Relaxed structures from a DFT study of Al(CH3)2 adsorbed on Al/Ni-terminated NiAl(110) precovered with 6.4 CH per nm²

They can include metastable forms and reference structures, such as a clean host or a free molecule. Learned potentials proposed many of the starting structures, and made any amorphous part.

A slab (Al32C6H6Ni32), relaxed in rev-vdW-DF2 with the first 32 atoms held:
76
Lattice="9.9787 0 0 -3.3262 9.408 0 0 0 22.5" pbc="T T F"
Ni 0 0 6
Al 2.495 0 6
Ni 4.989 0 6
Al 7.484 0 6
Al -0.832 2.352 6
Ni 1.663 2.352 6
Al 4.158 2.352 6
Ni 6.652 2.352 6
Ni -1.663 4.704 6
Al 0.832 4.704 6
Ni 3.326 4.704 6
Al 5.821 4.704 6
Al -2.495 7.056 6
Ni 0 7.056 6
Al 2.495 7.056 6
Ni 4.989 7.056 6
Al 0.832 1.176 8.037
Ni 3.326 1.176 8.037
Al 5.821 1.176 8.037
Ni 8.316 1.176 8.037
Ni 0 3.528 8.037
Al 2.495 3.528 8.037
Ni 4.989 3.528 8.037
Al 7.484 3.528 8.037
Al -0.832 5.88 8.037
Ni 1.663 5.88 8.037
Al 4.158 5.88 8.037
Ni 6.653 5.88 8.037
Ni -1.663 8.232 8.037
Al 0.832 8.232 8.037
Ni 3.326 8.232 8.037
Al 5.821 8.232 8.037
Al -0.827 2.349 10.029
Al 4.153 2.355 10.029
Ni 0 7.056 10.049
Al 2.499 7.055 9.994
Al 7.48 7.057 9.994
Ni 0.022 0.033 10.096
Ni 4.965 0.005 10.067
Al 7.49 -0.001 10.061
Ni 1.663 2.352 10.121
Ni 6.652 2.352 10.092
Ni -1.639 4.699 10.067
Al 0.827 4.706 10.067
Ni 3.304 4.671 10.096
Al 5.815 4.705 10.061
Ni 4.989 7.056 10.055
Al -0.827 9.406 10.067
Ni 1.815 6.058 12.049
Ni -1.815 8.055 12.049
Ni 3.588 1.251 12.109
Ni 8.379 1.452 12.14
Ni 4.926 3.252 12.14
Ni -0.263 3.453 12.109
Ni 6.751 6.091 12.051
Ni 3.228 8.022 12.051
Al 5.982 1.051 12.185
Al 7.323 3.654 12.185
Al 4.25 5.796 12.18
Al -0.787 5.869 12.184
Al 0.787 8.243 12.184
Al 5.729 8.316 12.18
Al 1.063 1.038 12.275
Al 2.263 3.667 12.275
C 5.787 4.739 13.071
C 0.714 4.837 13.079
C -0.715 9.275 13.079
C 4.191 9.373 13.071
C -0.251 2.026 13.34
C 3.577 2.678 13.34
H 0.793 4.815 14.178
H 5.802 4.793 14.172
H -0.793 9.297 14.178
H 4.176 9.32 14.172
H -0.385 2.157 14.423
H 3.711 2.548 14.423

A slab (Al32C6H6Ni32), relaxed in rev-vdW-DF2 with the first 32 atoms held:
76
Lattice="9.9787 0 0 -3.3262 9.408 0 0 0 22.5" pbc="T T F"
Ni 0 0 6
Al 2.495 0 6
Ni 4.989 0 6
Al 7.484 0 6
Al -0.832 2.352 6
Ni 1.663 2.352 6
Al 4.158 2.352 6
Ni 6.652 2.352 6
Ni -1.663 4.704 6
Al 0.832 4.704 6
Ni 3.326 4.704 6
Al 5.821 4.704 6
Al -2.495 7.056 6
Ni 0 7.056 6
Al 2.495 7.056 6
Ni 4.989 7.056 6
Al 0.832 1.176 8.037
Ni 3.326 1.176 8.037
Al 5.821 1.176 8.037
Ni 8.316 1.176 8.037
Ni 0 3.528 8.037
Al 2.495 3.528 8.037
Ni 4.989 3.528 8.037
Al 7.484 3.528 8.037
Al -0.832 5.88 8.037
Ni 1.663 5.88 8.037
Al 4.158 5.88 8.037
Ni 6.653 5.88 8.037
Ni -1.663 8.232 8.037
Al 0.832 8.232 8.037
Ni 3.326 8.232 8.037
Al 5.821 8.232 8.037
Al 7.472 0.009 10.001
Al -0.821 2.358 10.022
Ni 1.696 2.371 10.049
Al 0.832 4.721 10.045
Al 5.823 4.704 10.019
Al -0.832 9.405 10.01
Ni 6.641 9.364 10.046
Al 4.175 2.354 10.065
Ni 6.668 2.369 10.081
Ni -1.659 4.734 10.089
Ni 3.311 4.715 10.088
Ni -0.02 7.047 10.142
Al 2.476 7.062 10.06
Ni 4.971 7.061 10.082
Al 7.458 7.053 10.06
Ni 1.642 9.386 10.114
Ni 8.29 1.155 11.933
Ni 0.122 3.469 12.005
Ni 3.142 1.01 12.104
Al 0.741 1.202 12.105
Ni 4.999 3.816 12.103
Ni 6.358 5.81 12.095
Ni -1.618 8.452 12.087
Ni 3.435 8.468 12.067
Al 5.768 1.284 12.208
Al 2.613 3.378 12.214
Al 7.668 3.454 12.244
Al 3.975 5.982 12.155
Al 5.838 8.269 12.242
Ni 1.48 5.498 12.287
Al -1.117 6.045 12.267
Al 1 8.081 12.259
C 4.21 2.324 13.093
C 2.516 6.995 13.082
C 7.303 7.171 13.118
C 6.327 4.378 13.325
C 0.013 4.842 13.32
C -0.353 9.022 13.349
H 4.241 2.305 14.193
H 2.529 7.065 14.183
H 7.393 7.103 14.213
H 6.179 4.494 14.408
H 0.067 4.633 14.398
H -0.527 9.124 14.429

A slab (Al32C6H6Ni32), relaxed in rev-vdW-DF2 with the first 32 atoms held:
76
Lattice="9.9787 0 0 -3.3262 9.408 0 0 0 22.5" pbc="T T F"
Ni 0 0 6
Al 2.495 0 6
Ni 4.989 0 6
Al 7.484 0 6
Al -0.832 2.352 6
Ni 1.663 2.352 6
Al 4.158 2.352 6
Ni 6.652 2.352 6
Ni -1.663 4.704 6
Al 0.832 4.704 6
Ni 3.326 4.704 6
Al 5.821 4.704 6
Al -2.495 7.056 6
Ni 0 7.056 6
Al 2.495 7.056 6
Ni 4.989 7.056 6
Al 0.832 1.176 8.037
Ni 3.326 1.176 8.037
Al 5.821 1.176 8.037
Ni 8.316 1.176 8.037
Ni 0 3.528 8.037
Al 2.495 3.528 8.037
Ni 4.989 3.528 8.037
Al 7.484 3.528 8.037
Al -0.832 5.88 8.037
Ni 1.663 5.88 8.037
Al 4.158 5.88 8.037
Ni 6.653 5.88 8.037
Ni -1.663 8.232 8.037
Al 0.832 8.232 8.037
Ni 3.326 8.232 8.037
Al 5.821 8.232 8.037
Al -0.834 2.359 10.025
Al 4.155 2.36 10.025
Al 2.485 7.063 9.999
Al 7.474 7.063 9.998
Ni -0.008 0.027 10.089
Al 2.486 0.006 10.072
Ni 4.981 0.028 10.09
Al 7.475 0.006 10.073
Ni 1.653 2.322 10.098
Ni 6.642 2.322 10.098
Ni -1.661 4.701 10.069
Al 0.817 4.715 10.058
Ni 3.328 4.701 10.069
Al 5.806 4.715 10.057
Ni -0.012 7.081 10.052
Ni 4.977 7.081 10.052
Ni 3.335 1.459 12.117
Ni 8.323 1.461 12.118
Ni -0.292 3.453 12.121
Ni 4.698 3.453 12.121
Ni 1.784 6.085 12.057
Ni 6.772 6.085 12.056
Ni -1.804 8.056 12.054
Ni 3.187 8.056 12.056
Al 2.285 3.65 12.164
Al 7.274 3.652 12.164
Al -0.758 5.851 12.2
Al 4.231 5.851 12.199
Al 0.747 8.293 12.172
Al 5.736 8.294 12.172
Al 0.973 1.044 12.3
Al 5.961 1.046 12.298
C 0.785 4.768 13.074
C 5.772 4.77 13.075
C -0.753 9.341 13.074
C 4.234 9.344 13.074
C -0.36 2.037 13.357
C 4.629 2.037 13.357
H 0.842 4.776 14.175
H 5.829 4.779 14.176
H -0.783 9.318 14.176
H 4.206 9.32 14.176
H -0.518 2.143 14.44
H 4.472 2.141 14.439

A slab (Al32C6H6Ni32), relaxed in rev-vdW-DF2 with the first 32 atoms held:
76
Lattice="9.9787 0 0 -3.3262 9.408 0 0 0 22.5" pbc="T T F"
Ni 0 0 6
Al 2.495 0 6
Ni 4.989 0 6
Al 7.484 0 6
Al -0.832 2.352 6
Ni 1.663 2.352 6
Al 4.158 2.352 6
Ni 6.652 2.352 6
Ni -1.663 4.704 6
Al 0.832 4.704 6
Ni 3.326 4.704 6
Al 5.821 4.704 6
Al -2.495 7.056 6
Ni 0 7.056 6
Al 2.495 7.056 6
Ni 4.989 7.056 6
Al 0.832 1.176 8.037
Ni 3.326 1.176 8.037
Al 5.821 1.176 8.037
Ni 8.316 1.176 8.037
Ni 0 3.528 8.037
Al 2.495 3.528 8.037
Ni 4.989 3.528 8.037
Al 7.484 3.528 8.037
Al -0.832 5.88 8.037
Ni 1.663 5.88 8.037
Al 4.158 5.88 8.037
Ni 6.653 5.88 8.037
Ni -1.663 8.232 8.037
Al 0.832 8.232 8.037
Ni 3.326 8.232 8.037
Al 5.821 8.232 8.037
Al 4.149 2.359 10.01
Al 9.146 2.353 10.012
Al 2.493 7.057 10.012
Al 7.475 7.062 10.01
Ni 0.001 0.023 10.094
Al 2.482 0.009 10.06
Al 7.474 0.008 10.067
Ni 1.641 2.343 10.094
Ni 6.652 2.357 10.066
Al 0.821 4.712 10.066
Ni 3.327 4.728 10.094
Al 5.808 4.713 10.06
Ni 8.311 4.703 10.066
Ni 4.968 7.048 10.094
Ni -0.001 7.061 10.066
Ni 1.658 9.407 10.065
Ni 3.424 1.389 12.083
Ni 8.313 1.458 12.092
Ni -0.264 3.436 12.09
Ni 4.822 3.365 12.082
Ni 6.75 6.093 12.082
Ni 1.662 6.161 12.092
Ni -1.83 8.069 12.082
Ni 3.062 8.14 12.091
Al 5.887 1.129 12.227
Al 2.354 3.628 12.186
Al 7.328 3.639 12.158
Al -0.765 5.834 12.228
Al 0.676 8.343 12.157
Al 5.682 8.331 12.186
Al 0.964 1.083 12.258
Al 4.289 5.787 12.258
C 7.472 0.009 13.089
C 0.817 4.714 13.09
C 5.843 4.689 13.067
C -0.81 9.393 13.068
C -0.391 2.04 13.338
C 2.936 6.745 13.339
H 2.492 0.003 14.171
H 0.855 4.686 14.19
H 5.816 4.708 14.17
H 4.183 9.39 14.189
H -0.536 2.146 14.422
H 2.792 6.852 14.423

A slab (Al33C8H12Ni32), relaxed in rev-vdW-DF2 with the first 32 atoms held:
85
Lattice="9.9787 0 0 -3.3262 9.408 0 0 0 22.5" pbc="T T F"
Ni 0 0 6
Al 2.495 0 6
Ni 4.989 0 6
Al 7.484 0 6
Al -0.832 2.352 6
Ni 1.663 2.352 6
Al 4.158 2.352 6
Ni 6.652 2.352 6
Ni -1.663 4.704 6
Al 0.832 4.704 6
Ni 3.326 4.704 6
Al 5.821 4.704 6
Al -2.495 7.056 6
Ni 0 7.056 6
Al 2.495 7.056 6
Ni 4.989 7.056 6
Al 0.832 1.176 8.037
Ni 3.326 1.176 8.037
Al 5.821 1.176 8.037
Ni 8.316 1.176 8.037
Ni 0 3.528 8.037
Al 2.495 3.528 8.037
Ni 4.989 3.528 8.037
Al 7.484 3.528 8.037
Al -0.832 5.88 8.037
Ni 1.663 5.88 8.037
Al 4.158 5.88 8.037
Ni 6.653 5.88 8.037
Ni -1.663 8.232 8.037
Al 0.832 8.232 8.037
Ni 3.326 8.232 8.037
Al 5.821 8.232 8.037
Al -0.823 2.349 10.026
Al 4.158 2.359 10.026
Al 2.496 7.05 10.018
Al 7.478 7.057 9.987
Ni 0.029 0.036 10.092
Ni 4.984 0 10.077
Al 7.497 0.004 10.059
Ni 1.669 2.351 10.119
Ni 6.655 2.357 10.087
Ni -1.643 4.697 10.066
Al 0.824 4.701 10.072
Ni 3.29 4.675 10.113
Al 5.813 4.705 10.053
Ni 0.006 7.042 10.056
Ni 4.977 7.061 10.064
Al -0.822 9.404 10.055
Ni 6.75 6.095 12.04
Ni -1.821 8.048 12.036
Ni 3.596 1.247 12.089
Ni 8.388 1.443 12.134
Ni 4.914 3.252 12.149
Ni -0.26 3.456 12.106
Ni 1.795 6.065 12.109
Ni 3.251 8.03 12.078
Al 0.771 8.253 12.144
Al 1.055 1.047 12.249
Al 5.994 1.051 12.196
Al 7.328 3.643 12.166
Al 4.26 5.787 12.154
Al -0.787 5.863 12.201
Al 5.725 8.325 12.191
Al 2.248 3.678 12.302
C 5.81 4.73 13.046
C -0.736 9.287 13.041
C 0.695 4.83 13.145
C 4.201 9.385 13.132
C -0.25 2.031 13.334
C 3.562 2.656 13.339
H 5.837 4.793 14.145
H -0.816 9.307 14.139
H 7.58 0.032 14.232
H 0.698 4.717 14.242
Al 2.549 7.106 14.245
H -0.381 2.154 14.419
H 3.694 2.493 14.419
H 1.298 9.328 15.017
H 3.786 4.892 15.065
C 3.646 5.925 15.411
C 1.487 8.319 15.411
H 4.644 6.361 15.59
H 0.513 7.873 15.675
H 2.061 8.421 16.349
H 3.127 5.89 16.384

A slab (Al33C8H12Ni32), relaxed in rev-vdW-DF2 with the first 32 atoms held:
85
Lattice="9.9787 0 0 -3.3262 9.408 0 0 0 22.5" pbc="T T F"
Ni 0 0 6
Al 2.495 0 6
Ni 4.989 0 6
Al 7.484 0 6
Al -0.832 2.352 6
Ni 1.663 2.352 6
Al 4.158 2.352 6
Ni 6.652 2.352 6
Ni -1.663 4.704 6
Al 0.832 4.704 6
Ni 3.326 4.704 6
Al 5.821 4.704 6
Al -2.495 7.056 6
Ni 0 7.056 6
Al 2.495 7.056 6
Ni 4.989 7.056 6
Al 0.832 1.176 8.037
Ni 3.326 1.176 8.037
Al 5.821 1.176 8.037
Ni 8.316 1.176 8.037
Ni 0 3.528 8.037
Al 2.495 3.528 8.037
Ni 4.989 3.528 8.037
Al 7.484 3.528 8.037
Al -0.832 5.88 8.037
Ni 1.663 5.88 8.037
Al 4.158 5.88 8.037
Ni 6.653 5.88 8.037
Ni -1.663 8.232 8.037
Al 0.832 8.232 8.037
Ni 3.326 8.232 8.037
Al 5.821 8.232 8.037
Al -0.823 2.349 10.026
Al 4.158 2.359 10.025
Al 2.496 7.05 10.019
Al 7.479 7.057 9.987
Ni 0.028 0.035 10.092
Ni 4.984 0.001 10.076
Al 7.496 0.003 10.06
Ni 1.669 2.351 10.118
Ni 6.654 2.356 10.088
Ni -1.643 4.697 10.066
Al 0.824 4.701 10.072
Ni 3.289 4.675 10.113
Al 5.812 4.705 10.053
Ni 0.007 7.042 10.056
Ni 4.977 7.061 10.064
Al -0.822 9.404 10.055
Ni 6.75 6.095 12.039
Ni -1.822 8.047 12.036
Ni 3.595 1.248 12.088
Ni 8.387 1.442 12.134
Ni 4.914 3.252 12.148
Ni -0.261 3.455 12.106
Ni 1.794 6.063 12.105
Ni 3.249 8.029 12.082
Al 0.771 8.253 12.144
Al 1.054 1.047 12.248
Al 5.994 1.05 12.196
Al 7.328 3.642 12.166
Al 4.259 5.787 12.153
Al -0.787 5.863 12.201
Al 5.724 8.324 12.191
Al 2.247 3.677 12.302
C 5.81 4.73 13.045
C -0.737 9.287 13.04
C 0.694 4.83 13.146
C 4.2 9.384 13.132
C -0.251 2.03 13.334
C 3.561 2.656 13.338
H 5.837 4.792 14.144
H -0.818 9.308 14.137
H 7.58 0.031 14.233
H 0.697 4.716 14.242
Al 2.54 7.091 14.245
H -0.381 2.153 14.419
H 3.694 2.493 14.418
H 1.287 9.305 15.03
H 3.784 4.884 15.066
C 3.65 5.919 15.409
C 1.46 8.289 15.411
H 4.65 6.354 15.574
H 0.477 7.846 15.643
H 3.142 5.889 16.388
H 2.011 8.37 16.364

A slab (Al33C8H12Ni32), relaxed in rev-vdW-DF2 with the first 32 atoms held:
85
Lattice="9.9787 0 0 -3.3262 9.408 0 0 0 22.5" pbc="T T F"
Ni 0 0 6
Al 2.495 0 6
Ni 4.989 0 6
Al 7.484 0 6
Al -0.832 2.352 6
Ni 1.663 2.352 6
Al 4.158 2.352 6
Ni 6.652 2.352 6
Ni -1.663 4.704 6
Al 0.832 4.704 6
Ni 3.326 4.704 6
Al 5.821 4.704 6
Al -2.495 7.056 6
Ni 0 7.056 6
Al 2.495 7.056 6
Ni 4.989 7.056 6
Al 0.832 1.176 8.037
Ni 3.326 1.176 8.037
Al 5.821 1.176 8.037
Ni 8.316 1.176 8.037
Ni 0 3.528 8.037
Al 2.495 3.528 8.037
Ni 4.989 3.528 8.037
Al 7.484 3.528 8.037
Al -0.832 5.88 8.037
Ni 1.663 5.88 8.037
Al 4.158 5.88 8.037
Ni 6.653 5.88 8.037
Ni -1.663 8.232 8.037
Al 0.832 8.232 8.037
Ni 3.326 8.232 8.037
Al 5.821 8.232 8.037
Al 4.158 2.346 10.026
Al 9.139 2.355 10.026
Al -2.49 7.056 9.987
Al 2.492 7.061 10.018
Al 2.503 0 10.053
Ni 5.026 0.029 10.112
Al 7.492 0.004 10.071
Ni 9.958 0.008 10.066
Ni 1.661 2.349 10.088
Ni 6.647 2.354 10.118
Al 0.819 4.702 10.06
Ni 3.332 4.704 10.076
Al 5.811 4.709 10.055
Ni 8.287 4.669 10.093
Ni 0.012 7.051 10.064
Ni 4.982 7.071 10.057
Ni 6.811 6.065 12.037
Ni -1.76 8.018 12.038
Ni 8.576 1.25 12.106
Ni 3.401 1.452 12.148
Ni -0.071 3.262 12.133
Ni 4.72 3.458 12.088
Al 4.218 5.861 12.144
Ni 1.741 6.085 12.085
Ni 3.196 8.051 12.101
Al 0.988 1.062 12.166
Al 2.322 3.655 12.196
Al 7.262 3.658 12.248
Al -0.735 5.788 12.191
Al 5.777 8.25 12.201
Al 0.73 8.326 12.153
Al 6.069 1.028 12.301
C 5.726 4.826 13.04
C -0.821 9.383 13.045
C 0.79 4.728 13.132
C 4.295 9.282 13.145
C 4.754 2.048 13.338
C 8.567 2.675 13.334
H 5.806 4.806 14.138
H -0.847 9.32 14.144
H 0.737 4.673 14.232
Al 2.456 7.037 14.245
H 4.292 9.396 14.242
H 4.622 2.21 14.418
H 8.698 2.552 14.419
H 3.699 4.818 15.033
H 1.21 9.249 15.054
C 3.531 5.836 15.412
C 1.357 8.22 15.407
H 4.517 6.275 15.641
H 0.362 7.781 15.595
H 2.981 5.759 16.366
H 1.879 8.265 16.379

A slab (Al33C8H12Ni32), relaxed in rev-vdW-DF2 with the first 32 atoms held:
85
Lattice="9.9787 0 0 -3.3262 9.408 0 0 0 22.5" pbc="T T F"
Ni 0 0 6
Al 2.495 0 6
Ni 4.989 0 6
Al 7.484 0 6
Al -0.832 2.352 6
Ni 1.663 2.352 6
Al 4.158 2.352 6
Ni 6.652 2.352 6
Ni -1.663 4.704 6
Al 0.832 4.704 6
Ni 3.326 4.704 6
Al 5.821 4.704 6
Al -2.495 7.056 6
Ni 0 7.056 6
Al 2.495 7.056 6
Ni 4.989 7.056 6
Al 0.832 1.176 8.037
Ni 3.326 1.176 8.037
Al 5.821 1.176 8.037
Ni 8.316 1.176 8.037
Ni 0 3.528 8.037
Al 2.495 3.528 8.037
Ni 4.989 3.528 8.037
Al 7.484 3.528 8.037
Al -0.832 5.88 8.037
Ni 1.663 5.88 8.037
Al 4.158 5.88 8.037
Ni 6.653 5.88 8.037
Ni -1.663 8.232 8.037
Al 0.832 8.232 8.037
Ni 3.326 8.232 8.037
Al 5.821 8.232 8.037
Al 2.475 0.013 10.011
Ni 4.993 0.035 10.039
Al 7.489 0.004 10.021
Al -0.818 2.342 10.048
Al 0.83 4.698 10.021
Al 5.815 4.708 10.035
Ni -0.032 7.04 10.039
Al 2.489 7.06 10.014
Ni 6.666 2.346 10.103
Ni 1.689 2.39 10.12
Al 4.172 2.369 10.061
Ni -1.653 4.694 10.103
Ni 3.321 4.703 10.097
Al 7.473 7.037 10.061
Ni 4.989 7.062 10.097
Ni 6.625 9.371 10.12
Ni 1.528 5.945 11.981
Ni 3.22 8.339 11.981
Ni 3.157 1.044 12.079
Al 0.706 1.265 12.142
Ni 5.273 3.617 12.134
Ni 6.663 5.584 12.134
Al 0.818 8.242 12.068
Ni -1.594 8.436 12.083
Ni 8.066 0.904 12.217
Al 5.683 1.207 12.201
Al 7.688 3.384 12.184
Ni 0.174 3.853 12.217
Al -0.906 6 12.201
Al 3.965 6.017 12.22
Al 2.739 3.428 12.292
Al 5.997 8.036 12.292
C -0.784 2.319 13.076
C 4.24 2.278 13.158
C -2.397 7.003 13.159
C 1.542 4.6 13.326
C 5.276 5.089 13.327
C 4.493 8.774 13.325
H -0.762 2.303 14.176
Al -0.78 9.38 14.204
H 4.243 2.377 14.256
H 7.489 6.966 14.257
H 1.469 4.82 14.4
H 5.41 4.994 14.414
H 4.262 8.769 14.4
H 1.422 7.829 14.656
C 0.638 8.383 15.193
H 1.292 1.955 15.346
H 0.267 0.504 15.363
C 1.304 0.86 15.468
H 1.146 9.118 15.844
H 0.123 7.663 15.854
H 1.632 0.64 16.498

A slab (Al33C8H12Ni32), relaxed in rev-vdW-DF2 with the first 32 atoms held:
85
Lattice="9.9787 0 0 -3.3262 9.408 0 0 0 22.5" pbc="T T F"
Ni 0 0 6
Al 2.495 0 6
Ni 4.989 0 6
Al 7.484 0 6
Al -0.832 2.352 6
Ni 1.663 2.352 6
Al 4.158 2.352 6
Ni 6.652 2.352 6
Ni -1.663 4.704 6
Al 0.832 4.704 6
Ni 3.326 4.704 6
Al 5.821 4.704 6
Al -2.495 7.056 6
Ni 0 7.056 6
Al 2.495 7.056 6
Ni 4.989 7.056 6
Al 0.832 1.176 8.037
Ni 3.326 1.176 8.037
Al 5.821 1.176 8.037
Ni 8.316 1.176 8.037
Ni 0 3.528 8.037
Al 2.495 3.528 8.037
Ni 4.989 3.528 8.037
Al 7.484 3.528 8.037
Al -0.832 5.88 8.037
Ni 1.663 5.88 8.037
Al 4.158 5.88 8.037
Ni 6.653 5.88 8.037
Ni -1.663 8.232 8.037
Al 0.832 8.232 8.037
Ni 3.326 8.232 8.037
Al 5.821 8.232 8.037
Al 4.162 2.353 10.025
Al 2.493 7.045 9.97
Ni -0.005 7.06 10.045
Al 7.48 7.054 9.992
Ni 0.024 0.04 10.133
Al 2.508 0.002 10.064
Ni 4.982 0.003 10.07
Al 7.504 0.007 10.061
Al 9.152 2.329 10.05
Ni 1.67 2.355 10.114
Ni 6.675 2.361 10.119
Ni -1.644 4.69 10.071
Al 0.819 4.706 10.063
Ni 3.3 4.665 10.092
Al 5.81 4.706 10.059
Ni 4.986 7.056 10.053
Ni 1.817 6.06 12.029
Ni 3.223 8.03 11.981
Ni -1.83 8.07 12.043
Ni 3.605 1.253 12.108
Ni 4.918 3.262 12.139
Ni -0.276 3.489 12.083
Ni 6.736 6.101 12.052
Al 5.987 1.054 12.15
Al 7.306 3.683 12.196
Al 4.239 5.8 12.177
Al -0.806 5.896 12.175
Al 0.788 8.24 12.181
Al 5.709 8.298 12.172
Al 1.101 1.048 12.276
Ni 8.388 1.501 12.3
Al 2.259 3.68 12.267
C 5.769 4.755 13.079
C 0.693 4.879 13.063
C -0.697 9.271 13.078
C 4.167 9.337 13.114
C 3.562 2.682 13.336
C -0.08 2.144 13.395
H 3.825 9.044 14.138
H 0.778 4.818 14.161
H 5.784 4.801 14.181
H -0.784 9.301 14.177
H 0.099 2.563 14.41
H 3.694 2.552 14.42
Al 8.554 1.034 14.698
H 6.966 8.494 15.014
H 6.325 2.278 15.23
C 7.314 2.188 15.711
C 6.365 9.152 15.662
H 7.71 3.215 15.806
H 0.412 0.276 16.329
H 5.743 8.504 16.303
H 7.151 1.812 16.734

A slab (Al32C6H6Ni32), relaxed in rev-vdW-DF2 with the first 32 atoms held:
76
Lattice="9.9787 0 0 -3.3262 9.408 0 0 0 22.5" pbc="T T F"
Ni 0 0 6
Al 2.495 0 6
Ni 4.989 0 6
Al 7.484 0 6
Al -0.832 2.352 6
Ni 1.663 2.352 6
Al 4.158 2.352 6
Ni 6.652 2.352 6
Ni -1.663 4.704 6
Al 0.832 4.704 6
Ni 3.326 4.704 6
Al 5.821 4.704 6
Al -2.495 7.056 6
Ni 0 7.056 6
Al 2.495 7.056 6
Ni 4.989 7.056 6
Al 0.832 1.176 8.037
Ni 3.326 1.176 8.037
Al 5.821 1.176 8.037
Ni 8.316 1.176 8.037
Ni 0 3.528 8.037
Al 2.495 3.528 8.037
Ni 4.989 3.528 8.037
Al 7.484 3.528 8.037
Al -0.832 5.88 8.037
Ni 1.663 5.88 8.037
Al 4.158 5.88 8.037
Ni 6.653 5.88 8.037
Ni -1.663 8.232 8.037
Al 0.832 8.232 8.037
Ni 3.326 8.232 8.037
Al 5.821 8.232 8.037
Al 2.481 0.009 10.002
Ni 5.001 0.015 10.027
Al 0.835 4.701 10.026
Al 5.818 4.706 10.032
Ni -0.01 7.04 10.027
Al 2.494 7.056 10.028
Al 4.161 9.406 10.026
Al -0.824 2.347 10.058
Ni 6.659 2.341 10.106
Ni 1.672 2.389 10.113
Al 4.166 2.357 10.06
Ni -1.65 4.702 10.106
Ni 3.323 4.692 10.093
Al 7.482 7.047 10.06
Ni 5 7.063 10.093
Ni 6.62 9.387 10.114
Ni 1.519 5.953 12.005
Ni 3.21 8.344 12.005
Ni 3.137 1.04 12.062
Ni 5.268 3.622 12.129
Ni 6.657 5.587 12.129
Al 0.803 8.253 12.118
Ni -1.597 8.457 12.067
Ni 8.052 0.923 12.213
Al 5.67 1.204 12.189
Al 0.702 1.268 12.177
Al 7.682 3.389 12.198
Ni 0.151 3.861 12.213
Al -0.908 6.013 12.189
Al 3.966 6.016 12.214
Al 2.716 3.442 12.263
Al 5.977 8.053 12.263
C -0.787 2.321 13.101
C 4.214 2.288 13.097
C -2.416 7.024 13.098
C 1.519 4.586 13.327
C 5.272 5.092 13.326
C 4.498 8.8 13.326
H -0.765 2.305 14.203
H 4.149 2.303 14.197
H -2.451 7.079 14.198
H 1.45 4.777 14.406
H 5.41 4.994 14.412
H 4.296 8.802 14.406
